Relaxed structures: R-3m Bi4Se3(0001) on R-3c AlF3(0001)

8 cells of Bi4Se3(0001) on 6 of AlF3(0001), with [1-210] along [1-100]; the film is strained by −2.9% and −2.9% in the plane and +5.0% along its normal. The learned potential PET-MAD placed the film on the substrate, for up to three pairs of terminations. DFT then relaxed up to 6 Å on each side of the interface, with the rest of the substrate held and the rest of the film rigid, and the same atoms of each slab alone.

The interface (54 Al, 32 Bi, 162 F and 24 Se atoms), relaxed in r2SCAN+rVV10:
272
Lattice="-7.1927 -4.1527 0 7.1927 -12.4581 0 0 0 48" pbc="T T F"
F 0.035 -11.056 7.182
F -2.363 -6.903 7.182
F -4.76 -2.751 7.182
F 5.12 -10.163 7.391
F 2.723 -6.011 7.391
F 0.325 -1.858 7.391
F 3.732 -12.381 7.779
F 1.335 -8.228 7.779
F -1.063 -4.075 7.779
Al 4.622 -11.204 8.567
Al 2.224 -7.052 8.567
Al -0.174 -2.899 8.567
Al 2.416 -15.195 8.792
Al 0.018 -11.043 8.792
Al -2.379 -6.89 8.792
F 0.893 -14.962 9.595
F 0.462 -12.523 9.583
F -1.505 -10.809 9.595
F -1.936 -8.37 9.583
F -3.902 -6.656 9.595
F -4.333 -4.217 9.583
F 3.336 -14.095 9.741
F 5.352 -12.432 9.707
F 3.281 -10.775 9.678
F 0.938 -9.942 9.741
F 2.954 -8.279 9.707
F 0.884 -6.622 9.678
F -1.46 -5.789 9.741
F 0.557 -4.127 9.707
F -1.514 -2.469 9.678
F 5.68 -10.008 9.767
F 3.282 -5.855 9.767
F 0.885 -1.702 9.767
Al -0.078 -13.872 10.72
Al 4.835 -13.799 10.745
Al -2.476 -9.719 10.72
Al 2.438 -9.647 10.745
Al -4.873 -5.567 10.72
Al 0.04 -5.494 10.745
F 1.417 -13.566 11.732
F -0.981 -9.413 11.732
F -3.378 -5.261 11.732
F -0.477 -15.235 11.799
F -0.941 -12.692 11.767
F 3.846 -12.714 11.784
F -2.875 -11.082 11.799
F 1.896 -11.063 11.762
F 3.861 -9.424 11.799
F 1.448 -8.561 11.784
F -3.338 -8.539 11.767
F -5.273 -6.929 11.799
F -0.502 -6.91 11.762
F 1.463 -5.271 11.799
F -5.736 -4.387 11.767
F -0.949 -4.408 11.784
F -2.9 -2.757 11.762
F -0.934 -1.119 11.799
Al -2.389 -12.459 12.833
Al 2.388 -12.455 12.809
Al -4.787 -8.306 12.833
Al -0.01 -8.302 12.809
Al -7.184 -4.154 12.833
Al -2.408 -4.149 12.809
F 0.957 -15.499 13.863
F 2.882 -13.842 13.863
F 0.957 -12.186 13.863
F 5.752 -12.186 13.863
F -1.441 -11.346 13.863
F 3.354 -11.346 13.863
F 0.485 -9.69 13.863
F 5.28 -9.69 13.863
F -1.441 -8.033 13.863
F 3.354 -8.033 13.863
F -3.839 -7.194 13.863
F 0.957 -7.194 13.863
F -1.913 -5.537 13.863
F 2.882 -5.537 13.863
F -3.839 -3.88 13.863
F 0.957 -3.88 13.863
F -1.441 -3.041 13.863
F 0.485 -1.384 13.863
Al 0 -11.074 14.903
Al 4.795 -11.074 14.903
Al -2.398 -6.921 14.903
Al 2.398 -6.921 14.903
Al -4.795 -2.768 14.903
Al 0 -2.768 14.903
F 1.441 -14.115 15.943
F -0.485 -12.458 15.943
F 4.311 -12.458 15.943
F 1.441 -10.801 15.943
F 6.236 -10.801 15.943
F -0.957 -9.962 15.943
F 3.839 -9.962 15.943
F -2.882 -8.305 15.943
F 1.913 -8.305 15.943
F -0.957 -6.649 15.943
F 3.839 -6.649 15.943
F -3.354 -5.809 15.943
F 1.441 -5.809 15.943
F -5.28 -4.153 15.943
F -0.484 -4.153 15.943
F -3.354 -2.496 15.943
F 1.441 -2.496 15.943
F -0.956 -1.657 15.943
Al 0 -13.842 16.983
Al -2.398 -9.69 16.983
Al 2.398 -9.69 16.983
Al -4.795 -5.537 16.983
Al 0 -5.537 16.983
Al -2.398 -1.384 16.983
F 0.484 -15.227 18.023
F -1.441 -13.57 18.023
F 3.354 -13.57 18.023
F 0.957 -12.731 18.023
F 5.752 -12.731 18.023
F -1.913 -11.074 18.023
F 2.882 -11.074 18.023
F -3.839 -9.417 18.023
F 0.957 -9.417 18.023
F -1.441 -8.578 18.023
F 3.354 -8.578 18.023
F -4.311 -6.921 18.023
F 0.485 -6.921 18.023
F -6.236 -5.264 18.023
F -1.441 -5.264 18.023
F -3.839 -4.425 18.023
F 0.957 -4.425 18.023
F -1.913 -2.768 18.023
Al 2.398 -12.458 19.063
Al 0 -8.305 19.063
Al 4.795 -8.305 19.063
Al -2.398 -4.153 19.063
Al 2.398 -4.153 19.063
Al 0 0 19.063
F 1.913 -13.842 20.103
F -0.957 -12.186 20.103
F 3.839 -12.186 20.103
F 1.441 -11.346 20.103
F 6.236 -11.346 20.103
F -0.484 -9.69 20.103
F 4.311 -9.69 20.103
F -3.354 -8.033 20.103
F 1.441 -8.033 20.103
F -0.957 -7.194 20.103
F 3.839 -7.194 20.103
F -2.882 -5.537 20.103
F 1.913 -5.537 20.103
F -5.752 -3.88 20.103
F -0.956 -3.88 20.103
F -3.354 -3.041 20.103
F 1.441 -3.041 20.103
F -0.484 -1.384 20.103
Al 2.399 -15.219 21.137
Al -0.007 -11.077 21.134
Al 4.798 -11.07 21.141
Al -2.401 -6.922 21.142
Al 2.404 -6.935 21.173
Al 0.012 -2.768 21.163
F 0.922 -9.948 22.147
F 0.954 -14.976 22.203
F -1.442 -14.098 22.207
F 3.324 -14.072 22.179
F 0.497 -12.476 22.151
F 5.311 -12.458 22.16
F -1.465 -10.868 22.191
F 3.353 -10.814 22.154
F -1.909 -8.314 22.166
F -3.852 -6.679 22.198
F 0.961 -6.636 22.201
F -6.203 -5.816 22.244
F -1.45 -5.794 22.157
F 0.475 -4.159 22.219
F -4.316 -4.13 22.176
F -1.45 -2.49 22.168
F -3.811 -9.993 22.252
F 2.838 -8.331 22.252
Al 0.032 -13.819 23.212
Al 4.778 -13.836 23.201
Al 2.327 -9.812 23.242
Al -2.307 -9.681 23.242
Al -0.049 -5.568 23.243
Al -4.704 -5.495 23.257
F 1.899 -11.268 24.128
F -0.871 -9.465 24.194
F -0.544 -6.962 24.238
F -3.284 -5.213 24.203
F -2.924 -2.749 24.201
F -0.914 -1.121 24.206
F -0.54 -15.176 24.302
F 1.381 -13.584 24.325
F -0.949 -12.695 24.265
F 3.967 -12.652 24.262
F 3.819 -9.52 24.281
F -3.276 -8.559 24.304
F 1.438 -5.26 24.287
F -0.94 -4.51 24.336
F -2.916 -11.026 24.399
F 1.45 -8.778 24.375
F -5.27 -6.843 24.374
F -5.689 -4.389 24.374
Al 7.172 -12.455 25.14
Al 4.755 -8.358 25.127
Al -4.762 -8.304 25.146
Al 2.545 -12.601 25.368
Al 0.086 -8.175 25.402
Al -2.269 -3.903 25.409
F -1.189 -2.836 26.126
F 2.932 -14 26.201
F 1.142 -7.135 26.191
F 2.592 -11.352 26.455
F -1.006 -8.717 26.518
F -3.088 -4.702 26.595
F 6.991 -12.263 26.728
F 4.883 -8.623 26.71
F -4.632 -8.25 26.748
Bi 1.121 -13.306 29.171
Bi 4.83 -11.206 29.221
Bi 1.242 -9.147 29.259
Bi -5.919 -5.092 29.318
Bi -2.376 -2.852 29.348
Bi -2.438 -11.056 29.359
Bi -2.358 -7.012 29.364
Bi 1.099 -5.008 29.45
Bi -1.235 -13.241 30.998
Bi 2.411 -11.292 30.957
Bi -4.853 -2.874 31.001
Bi -1.097 -9.071 31.116
Bi 2.371 -7.112 31.133
Bi -1.14 -0.757 31.072
Bi -4.746 -7.116 31.159
Bi -1.294 -4.918 31.215
Se -0.008 -15.313 33.92
Se 3.592 -13.248 33.914
Se -0.006 -11.169 33.913
Se -3.598 -9.099 33.911
Se 3.588 -9.099 33.911
Se -0.01 -7.006 33.918
Se -3.616 -4.932 33.917
Se -0.007 -2.86 33.912
Bi 1.189 -13.241 35.488
Bi -2.407 -11.164 35.488
Bi 4.785 -11.164 35.488
Bi 1.189 -9.088 35.488
Bi -2.407 -7.012 35.488
Bi -6.004 -4.935 35.488
Bi 1.189 -4.935 35.488
Bi -2.407 -2.859 35.488
Se -1.206 -13.241 37.365
Se 2.39 -11.165 37.365
Se -1.206 -9.089 37.365
Se -4.803 -7.012 37.365
Se 2.39 -7.012 37.365
Se -1.206 -4.936 37.365
Se -4.803 -2.86 37.365
Se -1.206 -0.783 37.365
Bi -0.006 -15.318 39.32
Bi 3.59 -13.242 39.32
Bi -0.006 -11.166 39.32
Bi -3.603 -9.089 39.32
Bi 3.59 -9.089 39.32
Bi -0.006 -7.013 39.32
Bi -3.603 -4.936 39.32
Bi -0.006 -2.86 39.32
Se 1.192 -13.244 40.854
Se -2.405 -11.168 40.854
Se 4.788 -11.168 40.854
Se 1.192 -9.091 40.854
Se -2.405 -7.015 40.854
Se -6.001 -4.939 40.854
Se 1.192 -4.939 40.854
Se -2.405 -2.862 40.854

The strained slab of R-3m Bi4Se3(0001) alone (32 Bi and 24 Se atoms), relaxed in r2SCAN+rVV10:
56
Lattice="-7.1927 -4.1527 0 7.1927 -12.4581 0 0 0 25.6" pbc="T T F"
Bi 1.24 -13.293 7.045
Bi -2.355 -11.219 7.043
Bi 4.837 -11.217 7.045
Bi 1.242 -9.143 7.043
Bi -2.354 -7.067 7.044
Bi -5.952 -4.989 7.046
Bi 1.242 -4.991 7.044
Bi -2.355 -2.913 7.046
Bi -1.155 -13.296 8.818
Bi 2.441 -11.219 8.818
Bi -1.154 -9.146 8.816
Bi -4.75 -7.069 8.816
Bi 2.442 -7.07 8.816
Bi -1.154 -4.993 8.816
Bi -4.752 -2.914 8.818
Bi -1.155 -0.837 8.818
Se 0.041 -15.358 11.623
Se 3.637 -13.281 11.623
Se 0.041 -11.205 11.623
Se -3.555 -9.129 11.623
Se 3.637 -9.129 11.623
Se 0.041 -7.052 11.623
Se -3.555 -4.976 11.622
Se 0.041 -2.9 11.622
Bi 1.239 -13.28 13.195
Bi -2.357 -11.204 13.195
Bi 4.836 -11.204 13.195
Bi 1.239 -9.127 13.195
Bi -2.357 -7.051 13.195
Bi -5.954 -4.975 13.195
Bi 1.239 -4.975 13.195
Bi -2.357 -2.898 13.195
Se -1.156 -13.281 15.072
Se 2.44 -11.204 15.072
Se -1.156 -9.128 15.072
Se -4.752 -7.052 15.072
Se 2.44 -7.052 15.072
Se -1.156 -4.975 15.072
Se -4.752 -2.899 15.072
Se -1.156 -0.823 15.072
Bi 0.044 -15.358 17.027
Bi 3.64 -13.281 17.027
Bi 0.044 -11.205 17.027
Bi -3.552 -9.129 17.027
Bi 3.64 -9.129 17.027
Bi 0.044 -7.052 17.027
Bi -3.552 -4.976 17.027
Bi 0.044 -2.9 17.027
Se 1.242 -13.284 18.56
Se -2.355 -11.207 18.56
Se 4.838 -11.207 18.56
Se 1.242 -9.131 18.56
Se -2.355 -7.055 18.56
Se -5.951 -4.978 18.56
Se 1.242 -4.978 18.56
Se -2.355 -2.902 18.56

The interface (54 Al, 32 Bi, 162 F and 24 Se atoms), relaxed in r2SCAN+rVV10:
272
Lattice="-7.1927 -4.1527 0 7.1927 -12.4581 0 0 0 48" pbc="T T F"
F 0.035 -11.056 7.297
F -2.363 -6.903 7.297
F -4.76 -2.751 7.297
F 5.12 -10.163 7.506
F 2.723 -6.011 7.506
F 0.325 -1.858 7.506
F 3.732 -12.381 7.894
F 1.335 -8.228 7.894
F -1.063 -4.075 7.894
Al 4.622 -11.204 8.682
Al 2.224 -7.052 8.682
Al -0.174 -2.899 8.682
Al 2.416 -15.195 8.907
Al 0.018 -11.043 8.907
Al -2.379 -6.89 8.907
F 0.893 -14.962 9.71
F 0.462 -12.523 9.698
F -1.505 -10.809 9.71
F -1.936 -8.37 9.698
F -3.902 -6.656 9.71
F -4.333 -4.217 9.698
F 5.352 -12.432 9.823
F 3.281 -10.775 9.793
F 2.954 -8.279 9.823
F 0.884 -6.622 9.793
F 0.557 -4.127 9.823
F -1.514 -2.469 9.793
F 3.336 -14.095 9.856
F 5.68 -10.008 9.882
F 0.938 -9.942 9.856
F 3.282 -5.855 9.882
F -1.46 -5.789 9.856
F 0.885 -1.702 9.882
Al -0.078 -13.872 10.835
Al -2.476 -9.719 10.835
Al -4.873 -5.567 10.835
Al 4.835 -13.799 10.861
Al 2.438 -9.647 10.861
Al 0.04 -5.494 10.861
F 1.417 -13.566 11.847
F -0.981 -9.413 11.847
F -3.378 -5.261 11.847
F -0.477 -15.235 11.914
F -0.941 -12.692 11.882
F 3.846 -12.714 11.899
F -2.875 -11.082 11.914
F 1.896 -11.063 11.877
F 3.861 -9.424 11.914
F 1.448 -8.561 11.899
F -3.338 -8.539 11.882
F -5.273 -6.929 11.914
F -0.502 -6.91 11.877
F 1.463 -5.271 11.914
F -5.736 -4.387 11.882
F -0.949 -4.408 11.899
F -2.9 -2.757 11.877
F -0.934 -1.119 11.914
Al -2.389 -12.459 12.948
Al 2.388 -12.455 12.924
Al -4.787 -8.306 12.948
Al -0.01 -8.302 12.924
Al -7.184 -4.154 12.948
Al -2.408 -4.149 12.924
F 0.957 -15.499 13.978
F 2.882 -13.842 13.978
F 0.957 -12.186 13.978
F 5.752 -12.186 13.978
F -1.441 -11.346 13.978
F 3.354 -11.346 13.978
F 0.485 -9.69 13.978
F 5.28 -9.69 13.978
F -1.441 -8.033 13.978
F 3.354 -8.033 13.978
F -3.839 -7.194 13.978
F 0.957 -7.194 13.978
F -1.913 -5.537 13.978
F 2.882 -5.537 13.978
F -3.839 -3.88 13.978
F 0.957 -3.88 13.978
F -1.441 -3.041 13.978
F 0.485 -1.384 13.978
Al 0 -11.074 15.018
Al 4.795 -11.074 15.018
Al -2.398 -6.921 15.018
Al 2.398 -6.921 15.018
Al -4.795 -2.768 15.018
Al 0 -2.768 15.018
F 1.441 -14.115 16.058
F -0.485 -12.458 16.058
F 4.311 -12.458 16.058
F 1.441 -10.801 16.058
F 6.236 -10.801 16.058
F -0.957 -9.962 16.058
F 3.839 -9.962 16.058
F -2.882 -8.305 16.058
F 1.913 -8.305 16.058
F -0.957 -6.649 16.058
F 3.839 -6.649 16.058
F -3.354 -5.809 16.058
F 1.441 -5.809 16.058
F -5.28 -4.153 16.058
F -0.484 -4.153 16.058
F -3.354 -2.496 16.058
F 1.441 -2.496 16.058
F -0.956 -1.657 16.058
Al 0 -13.842 17.098
Al -2.398 -9.69 17.098
Al 2.398 -9.69 17.098
Al -4.795 -5.537 17.098
Al 0 -5.537 17.098
Al -2.398 -1.384 17.098
F 0.484 -15.227 18.138
F -1.441 -13.57 18.138
F 3.354 -13.57 18.138
F 0.957 -12.731 18.138
F 5.752 -12.731 18.138
F -1.913 -11.074 18.138
F 2.882 -11.074 18.138
F -3.839 -9.417 18.138
F 0.957 -9.417 18.138
F -1.441 -8.578 18.138
F 3.354 -8.578 18.138
F -4.311 -6.921 18.138
F 0.485 -6.921 18.138
F -6.236 -5.264 18.138
F -1.441 -5.264 18.138
F -3.839 -4.425 18.138
F 0.957 -4.425 18.138
F -1.913 -2.768 18.138
Al 2.398 -12.458 19.178
Al 0 -8.305 19.178
Al 4.795 -8.305 19.178
Al -2.398 -4.153 19.178
Al 2.398 -4.153 19.178
Al 0 0 19.178
F 1.913 -13.842 20.218
F -0.957 -12.186 20.218
F 3.839 -12.186 20.218
F 1.441 -11.346 20.218
F 6.236 -11.346 20.218
F -0.484 -9.69 20.218
F 4.311 -9.69 20.218
F -3.354 -8.033 20.218
F 1.441 -8.033 20.218
F -0.957 -7.194 20.218
F 3.839 -7.194 20.218
F -2.882 -5.537 20.218
F 1.913 -5.537 20.218
F -5.752 -3.88 20.218
F -0.956 -3.88 20.218
F -3.354 -3.041 20.218
F 1.441 -3.041 20.218
F -0.484 -1.384 20.218
Al -0.001 -11.066 21.247
Al -2.406 -6.922 21.242
Al 4.804 -11.069 21.276
Al 2.397 -6.918 21.252
Al -4.8 -2.771 21.256
Al 0.004 -2.781 21.287
F -1.892 -8.317 22.248
F 0.945 -14.979 22.311
F 3.333 -14.108 22.281
F 5.257 -12.454 22.337
F 0.467 -12.429 22.293
F -1.454 -10.822 22.3
F 3.342 -10.791 22.282
F -3.841 -9.938 22.291
F 0.923 -9.915 22.283
F 2.9 -8.299 22.288
F -3.868 -6.725 22.294
F 0.955 -6.641 22.261
F -1.485 -5.802 22.267
F -4.302 -4.165 22.276
F -1.44 -2.481 22.317
F -1.42 -14.113 22.362
F -6.203 -5.84 22.358
F 0.436 -4.173 22.371
Al -2.376 -9.66 23.3
Al 2.367 -9.682 23.32
Al 4.74 -13.87 23.357
Al 0.083 -13.798 23.372
Al -0.078 -5.655 23.36
Al -4.703 -5.534 23.354
F -0.492 -7.124 24.216
F 1.503 -13.522 24.306
F 1.863 -11.051 24.323
F 3.878 -9.428 24.303
F -3.269 -5.322 24.308
F -2.941 -2.812 24.338
F -2.969 -11.021 24.364
F -1.037 -9.452 24.431
F -3.344 -8.529 24.352
F 1.552 -8.503 24.398
F 1.413 -5.366 24.413
F -5.678 -4.415 24.414
F -0.956 -1.118 24.394
F -0.471 -15.158 24.481
F 3.857 -12.813 24.457
F -0.905 -12.693 24.507
F -5.31 -6.878 24.528
F -0.964 -4.635 24.499
Al 4.746 -8.281 25.229
Al 2.377 -4.214 25.231
Al -7.161 -4.159 25.253
Al 2.538 -12.192 25.531
Al 0.1 -8.474 25.482
Al -2.335 -4.02 25.521
F 3.608 -11.114 26.245
F 0.505 -9.87 26.307
F -1.257 -3.008 26.312
F -0.072 -7.272 26.603
F -3.49 -4.513 26.599
F 1.759 -13.052 26.698
F 4.457 -8.009 26.787
F 2.603 -4.534 26.79
F -7.058 -4.128 26.852
Se -1.531 -9.153 29.214
Se 2.102 -7.068 29.232
Se -1.494 -4.994 29.226
Se 2.096 -15.355 29.256
Se -1.462 -13.339 29.265
Se 5.63 -13.3 29.268
Se 2.095 -11.182 29.264
Se -5.136 -6.996 29.261
Bi -0.311 -7.063 30.746
Bi -0.306 -15.381 30.794
Bi 3.268 -13.275 30.8
Bi -0.301 -11.213 30.777
Bi -3.911 -9.127 30.767
Bi 3.298 -9.133 30.787
Bi -3.902 -4.963 30.782
Bi -0.333 -2.907 30.795
Se 0.865 -13.293 32.722
Se -2.711 -11.19 32.708
Se 4.49 -11.207 32.727
Se 0.903 -9.142 32.7
Se -2.698 -7.067 32.706
Se -6.285 -5.003 32.721
Se 0.884 -4.999 32.699
Se -2.713 -2.898 32.731
Bi 2.087 -15.362 34.626
Bi -1.509 -13.286 34.626
Bi 5.683 -13.286 34.626
Bi 2.087 -11.21 34.626
Bi -1.509 -9.133 34.626
Bi -5.106 -7.057 34.626
Bi 2.087 -7.057 34.626
Bi -1.509 -4.981 34.626
Se -0.31 -15.362 36.188
Se 3.286 -13.286 36.188
Se -0.31 -11.209 36.188
Se -3.907 -9.133 36.188
Se 3.286 -9.133 36.188
Se -0.31 -7.057 36.188
Se -3.907 -4.98 36.188
Se -0.31 -2.904 36.188
Bi 0.874 -13.275 38.965
Bi -2.723 -11.198 38.965
Bi 4.47 -11.198 38.965
Bi 0.874 -9.122 38.965
Bi -2.723 -7.045 38.965
Bi -6.319 -4.969 38.965
Bi 0.874 -4.969 38.965
Bi -2.723 -2.893 38.965
Bi 2.074 -15.35 40.777
Bi -1.522 -13.274 40.777
Bi 5.67 -13.274 40.777
Bi 2.074 -11.197 40.777
Bi -1.522 -9.121 40.777
Bi -5.119 -7.045 40.777
Bi 2.074 -7.045 40.777
Bi -1.522 -4.968 40.777

The strained slab of R-3m Bi4Se3(0001) alone (32 Bi and 24 Se atoms), relaxed in r2SCAN+rVV10:
56
Lattice="-7.1927 -4.1527 0 7.1927 -12.4581 0 0 0 25.6" pbc="T T F"
Se 2.098 -15.383 7.028
Se -1.498 -13.307 7.028
Se 5.694 -13.307 7.028
Se 2.098 -11.231 7.028
Se -1.498 -9.155 7.029
Se -5.095 -7.078 7.028
Se 2.098 -7.078 7.028
Se -1.498 -5.002 7.029
Bi -0.301 -15.379 8.567
Bi 3.296 -13.303 8.567
Bi -0.301 -11.226 8.568
Bi 3.296 -9.15 8.568
Bi -3.897 -9.15 8.568
Bi -0.301 -7.074 8.568
Bi -3.897 -4.997 8.568
Bi -0.301 -2.921 8.568
Se 0.899 -13.308 10.501
Se -2.697 -11.232 10.501
Se 4.495 -11.232 10.501
Se 0.899 -9.155 10.501
Se -2.697 -7.079 10.501
Se -6.294 -5.002 10.501
Se 0.899 -5.002 10.501
Se -2.697 -2.926 10.501
Bi 2.095 -15.383 12.41
Bi -1.502 -13.307 12.41
Bi 5.691 -13.307 12.41
Bi 2.095 -11.23 12.41
Bi -1.502 -9.154 12.41
Bi -5.098 -7.078 12.41
Bi 2.095 -7.078 12.41
Bi -1.502 -5.002 12.41
Se -0.303 -15.383 13.973
Se 3.294 -13.307 13.973
Se -0.303 -11.23 13.973
Se -3.899 -9.154 13.973
Se 3.294 -9.154 13.973
Se -0.303 -7.077 13.973
Se -3.899 -5.001 13.973
Se -0.303 -2.925 13.973
Bi 0.882 -13.295 16.749
Bi -2.715 -11.219 16.749
Bi 4.478 -11.219 16.749
Bi 0.882 -9.143 16.749
Bi -2.715 -7.066 16.749
Bi -6.311 -4.99 16.749
Bi 0.882 -4.99 16.749
Bi -2.715 -2.914 16.749
Bi 2.082 -15.371 18.561
Bi -1.515 -13.295 18.561
Bi 5.678 -13.295 18.561
Bi 2.082 -11.218 18.561
Bi -1.515 -9.142 18.561
Bi -5.111 -7.066 18.561
Bi 2.082 -7.066 18.561
Bi -1.515 -4.989 18.561
